Relaxed structures: Pm-3m TmIn3(100) on Fm-3m BaS(100)

5 cells of TmIn3(100) on 5 of BaS(100), with [01-2] along [01-3]; the film is strained by −0.8% and −0.8% in the plane and +0.9% along its normal. The learned potential PET-MAD placed the film on the substrate, for up to three pairs of terminations. DFT then relaxed up to 6 Å on each side of the interface, with the rest of the substrate held and the rest of the film rigid, and the same atoms of each slab alone.

The interface (30 Ba, 45 In, 30 S and 15 Tm atoms), relaxed in r2SCAN+rVV10:
120
Lattice="4.517 9.034 0 -9.034 4.517 0 0 0 44.8" pbc="T T F"
Ba -2.255 2.259 6.969
S -9.032 4.519 6.975
S -4.515 4.519 6.975
S 0.002 4.519 6.975
Ba -6.772 6.776 6.969
Ba -2.255 6.776 6.969
Ba 2.262 6.776 6.969
S -4.515 9.036 6.975
S 0.002 9.036 6.975
Ba -2.255 11.293 6.969
S -2.257 2.264 10.101
Ba -9.03 4.521 10.109
Ba -4.513 4.521 10.109
Ba 0.004 4.521 10.109
S -6.774 6.781 10.101
S -2.257 6.781 10.101
S 2.26 6.781 10.101
Ba -4.513 9.038 10.109
Ba 0.004 9.038 10.109
S -2.257 11.298 10.101
S 0 0 13.318
Ba -2.259 2.259 13.318
S -4.517 4.517 13.318
S 0 4.517 13.318
Ba -6.775 6.776 13.318
Ba -2.259 6.776 13.318
Ba 2.259 6.776 13.318
S -4.517 9.034 13.318
S 0 9.034 13.318
Ba -2.258 11.293 13.318
Ba 0 0 16.512
S -2.259 2.259 16.512
Ba -4.517 4.517 16.512
Ba 0 4.517 16.512
S -6.775 6.776 16.512
S -2.259 6.776 16.512
S 2.259 6.776 16.512
Ba -4.517 9.034 16.512
Ba 0 9.034 16.512
S -2.258 11.293 16.512
Ba -2.256 11.292 19.576
S -0.023 0.037 19.67
S -4.479 4.543 19.669
S -4.551 9.009 19.67
S 0.029 8.999 19.67
Ba -2.27 2.258 19.767
Ba -6.772 6.763 19.768
Ba -2.257 6.79 19.769
Ba 2.275 6.777 19.769
S 0.002 4.517 19.963
S -2.252 11.295 22.488
Ba -4.481 4.46 22.815
Ba -8.968 4.551 22.816
Ba -0.053 9.004 22.817
Ba -4.542 9.093 22.818
S -2.42 2.182 23.104
S -6.689 6.612 23.105
S -2.331 6.943 23.098
S 2.433 6.859 23.105
Ba 0 4.518 23.158
In -2.249 11.302 25.263
Tm -3.416 1.867 25.879
Tm -6.361 5.615 25.881
Tm 3.439 7.188 25.883
Tm -2.651 7.963 25.892
In -0.391 1.362 26.147
In -3.153 4.933 26.144
In 0.414 7.699 26.15
In -5.853 8.641 26.151
Tm 0.014 4.53 26.572
In -5.017 3.591 28.194
In -0.925 9.562 28.198
In -3.99 9.986 28.197
In -3.565 13.05 28.195
In -4.504 6.786 28.313
In 2.272 9.048 28.312
In -1.885 3.112 28.418
In 1.911 5.948 28.419
In -1.404 6.427 28.419
In -7.603 7.148 28.418
In -0.432 1.342 30.636
Tm 0.014 4.53 30.606
In -3.175 4.975 30.637
In 0.46 7.718 30.637
In -5.832 8.601 30.636
In -2.244 11.306 30.627
Tm -5.371 11.769 30.649
Tm -6.298 5.398 30.65
Tm -2.708 8.178 30.65
Tm 0.882 10.842 30.65
In -1.793 3.175 32.919
In -4.955 3.627 32.919
In -8.116 4.079 32.919
In 1.821 5.885 32.919
In -1.341 6.337 32.919
In -4.503 6.789 32.919
In -7.665 7.24 32.919
In 2.273 9.047 32.919
In -0.889 9.499 32.919
In -4.051 9.951 32.919
Tm -3.602 1.817 35.206
Tm 0.012 4.527 35.206
Tm -6.312 5.431 35.206
Tm -2.698 8.141 35.206
Tm -5.409 11.754 35.206
In -0.441 1.367 35.341
In -3.151 4.98 35.341
In 0.463 7.691 35.341
In -5.861 8.594 35.341
In -2.247 11.304 35.341
In -1.793 3.171 37.71
In -4.955 3.625 37.714
In -8.116 4.075 37.71
In 1.821 5.882 37.71
In -1.341 6.335 37.714
In -4.503 6.785 37.71
In -7.665 7.238 37.714
In 2.273 9.045 37.714
In -0.889 9.495 37.71
In -4.051 9.949 37.714

The strained slab of Pm-3m TmIn3(100) alone (45 In and 15 Tm atoms), relaxed in r2SCAN+rVV10:
60
Lattice="4.517 9.034 0 -9.034 4.517 0 0 0 25.6" pbc="T T F"
In -0.435 1.371 6.934
In -3.146 4.984 6.934
In 0.468 7.694 6.934
In -5.856 8.598 6.934
In -2.242 11.308 6.934
Tm -3.597 1.822 7.176
Tm 0.016 4.533 7.176
Tm -6.307 5.436 7.176
Tm -2.694 8.146 7.176
Tm -5.404 11.76 7.176
In -1.79 3.178 9.342
In -4.952 3.629 9.342
In -8.114 4.081 9.342
In 1.823 5.888 9.342
In -1.339 6.34 9.342
In -4.5 6.791 9.342
In -7.662 7.243 9.342
In 2.275 9.05 9.342
In -0.887 9.501 9.342
In -4.049 9.953 9.342
In -0.435 1.371 11.67
Tm -3.596 1.822 11.655
Tm 0.017 4.532 11.655
In -3.145 4.984 11.67
Tm -6.306 5.436 11.655
In 0.469 7.695 11.67
Tm -2.693 8.146 11.655
In -5.855 8.598 11.67
In -2.241 11.308 11.67
Tm -5.403 11.76 11.655
In -1.789 3.178 13.939
In -4.951 3.63 13.939
In -8.113 4.081 13.939
In 1.825 5.888 13.939
In -1.337 6.34 13.939
In -4.499 6.791 13.939
In -7.661 7.243 13.939
In 2.276 9.05 13.939
In -0.886 9.502 13.939
In -4.047 9.953 13.939
Tm -3.598 1.82 16.227
Tm 0.015 4.53 16.227
Tm -6.308 5.433 16.227
Tm -2.695 8.143 16.227
Tm -5.405 11.757 16.227
In -0.437 1.369 16.361
In -3.147 4.983 16.361
In 0.467 7.693 16.361
In -5.857 8.597 16.361
In -2.244 11.307 16.361
In -1.789 3.174 18.73
In -4.951 3.627 18.734
In -8.113 4.078 18.73
In 1.825 5.884 18.73
In -1.337 6.338 18.734
In -4.499 6.788 18.73
In -7.661 7.241 18.734
In 2.276 9.048 18.734
In -0.885 9.498 18.73
In -4.048 9.951 18.734

The interface (30 Ba, 45 In, 30 S and 15 Tm atoms), relaxed in r2SCAN+rVV10:
120
Lattice="4.517 9.034 0 -9.034 4.517 0 0 0 44.8" pbc="T T F"
Ba -2.255 2.259 6.94
S -9.032 4.519 6.946
S -4.515 4.519 6.946
S 0.002 4.519 6.946
Ba -6.772 6.776 6.94
Ba -2.255 6.776 6.94
Ba 2.262 6.776 6.94
S -4.515 9.036 6.946
S 0.002 9.036 6.946
Ba -2.255 11.293 6.94
S -2.257 2.264 10.071
Ba -9.03 4.521 10.08
Ba -4.513 4.521 10.08
Ba 0.004 4.521 10.08
S -6.774 6.781 10.071
S -2.257 6.781 10.071
S 2.26 6.781 10.071
Ba -4.513 9.038 10.08
Ba 0.004 9.038 10.08
S -2.257 11.298 10.071
S 0 0 13.288
Ba -2.259 2.259 13.288
S -4.517 4.517 13.288
S 0 4.517 13.288
Ba -6.775 6.776 13.288
Ba -2.259 6.776 13.288
Ba 2.259 6.776 13.288
S -4.517 9.034 13.288
S 0 9.034 13.288
Ba -2.258 11.293 13.288
Ba 0 0 16.482
S -2.259 2.259 16.482
Ba -4.517 4.517 16.482
Ba 0 4.517 16.482
S -6.775 6.776 16.482
S -2.259 6.776 16.482
S 2.259 6.776 16.482
Ba -4.517 9.034 16.482
Ba 0 9.034 16.482
S -2.258 11.293 16.482
Ba -6.773 6.784 19.64
Ba -2.248 2.251 19.68
S -4.488 4.51 19.682
S -0.022 4.53 19.694
Ba -2.258 6.795 19.676
Ba 2.247 6.777 19.681
S 0.006 9.045 19.684
S -4.505 9.07 19.689
Ba -2.242 11.304 19.68
S -4.523 13.531 19.692
S -6.774 6.786 22.661
S -2.249 6.85 22.845
S -2.257 2.202 22.89
Ba -8.975 4.515 22.872
Ba -0.003 4.489 22.881
Ba -4.494 4.59 22.852
S 2.206 6.801 22.877
Ba -4.554 9.048 22.866
Ba -0.005 9.042 22.855
S -2.174 11.311 22.889
In -2.545 1.656 25.663
In 1.607 7.217 25.688
In -1.464 11.073 25.698
In -1.877 7.658 25.768
In 0.53 1.085 26.237
In -2.216 4.655 26.175
In -5.389 5.121 26.25
In -4.449 11.422 26.19
In 1.017 4.198 26.264
In -4.912 8.229 26.281
Tm 0.086 9.18 28.223
In -4.013 3.285 28.412
In -0.367 6.036 28.393
In 3.221 8.737 28.403
In -3.066 9.603 28.409
In -6.707 6.912 28.496
Tm -0.866 2.854 28.569
Tm -7.161 3.719 28.571
Tm 2.786 5.592 28.589
Tm -3.513 6.453 28.59
In -2.669 1.488 30.733
In 1.418 7.4 30.734
In -1.7 7.825 30.739
In -1.277 10.947 30.736
In 0.501 1.034 30.782
In 0.965 4.225 30.783
In -2.182 4.656 30.779
In -5.341 5.083 30.785
In -4.874 8.28 30.786
In -4.445 11.436 30.78
Tm -0.831 2.85 33.049
In -3.993 3.302 33.049
Tm -7.155 3.753 33.049
In -0.379 6.012 33.049
Tm -3.541 6.464 33.049
In -6.703 6.915 33.049
In 3.234 8.722 33.049
Tm 0.072 9.174 33.049
In -3.09 9.625 33.049
Tm -6.252 10.077 33.049
In 0.522 1.046 35.401
In -2.64 1.498 35.402
In 0.974 4.209 35.402
In -2.188 4.66 35.401
In -5.35 5.112 35.402
In 1.425 7.37 35.401
In -1.737 7.822 35.402
In -4.899 8.273 35.401
In -1.285 10.983 35.401
In -4.447 11.436 35.402
Tm -0.835 2.852 37.662
Tm -7.158 3.755 37.662
Tm 2.779 5.562 37.662
Tm -3.545 6.465 37.662
Tm 0.069 9.175 37.662
In -3.997 3.303 37.792
In -0.383 6.013 37.792
In -6.707 6.916 37.792
In 3.23 8.723 37.792
In -3.093 9.627 37.792

The strained slab of Pm-3m TmIn3(100) alone (45 In and 15 Tm atoms), relaxed in r2SCAN+rVV10:
60
Lattice="4.517 9.034 0 -9.034 4.517 0 0 0 25.6" pbc="T T F"
In -2.63 1.498 6.964
In 0.983 4.208 6.96
In -2.179 4.659 6.96
In -5.34 5.112 6.962
In -8.502 5.564 6.961
In 1.435 7.37 6.958
In -1.728 7.822 6.961
In -4.888 8.274 6.963
In -1.275 10.983 6.963
In -4.437 11.436 6.964
In -3.986 3.305 9.32
In -0.372 6.015 9.318
In -6.696 6.918 9.32
In 3.241 8.725 9.32
In -3.082 9.629 9.321
Tm -0.823 2.853 9.505
Tm -7.147 3.757 9.506
Tm -3.534 6.467 9.505
Tm 0.08 9.177 9.505
Tm -6.244 10.08 9.505
In -2.63 1.498 11.713
In 0.983 4.209 11.712
In -2.178 4.66 11.712
In -5.34 5.112 11.713
In -8.502 5.564 11.713
In 1.435 7.37 11.712
In -1.727 7.822 11.712
In -4.889 8.274 11.713
In -1.275 10.984 11.713
In -4.437 11.436 11.713
Tm -0.823 2.853 13.992
In -3.985 3.305 13.992
Tm -7.147 3.757 13.992
In -0.371 6.015 13.992
Tm -3.533 6.467 13.992
In -6.695 6.919 13.992
In 3.242 8.726 13.992
Tm 0.08 9.177 13.992
In -3.081 9.629 13.992
Tm -6.243 10.081 13.992
In -2.632 1.502 16.345
In 0.982 4.212 16.345
In -2.18 4.663 16.344
In -5.342 5.115 16.345
In -8.504 5.566 16.344
In 1.433 7.373 16.344
In -1.728 7.826 16.345
In -4.89 8.277 16.344
In -1.277 10.987 16.344
In -4.438 11.439 16.345
Tm -0.826 2.855 18.605
Tm -7.15 3.758 18.605
Tm -3.536 6.469 18.605
Tm 0.077 9.179 18.605
Tm -6.247 10.082 18.605
In -3.989 3.306 18.735
In -0.375 6.016 18.735
In -6.699 6.92 18.735
In 3.239 8.727 18.735
In -3.085 9.63 18.735
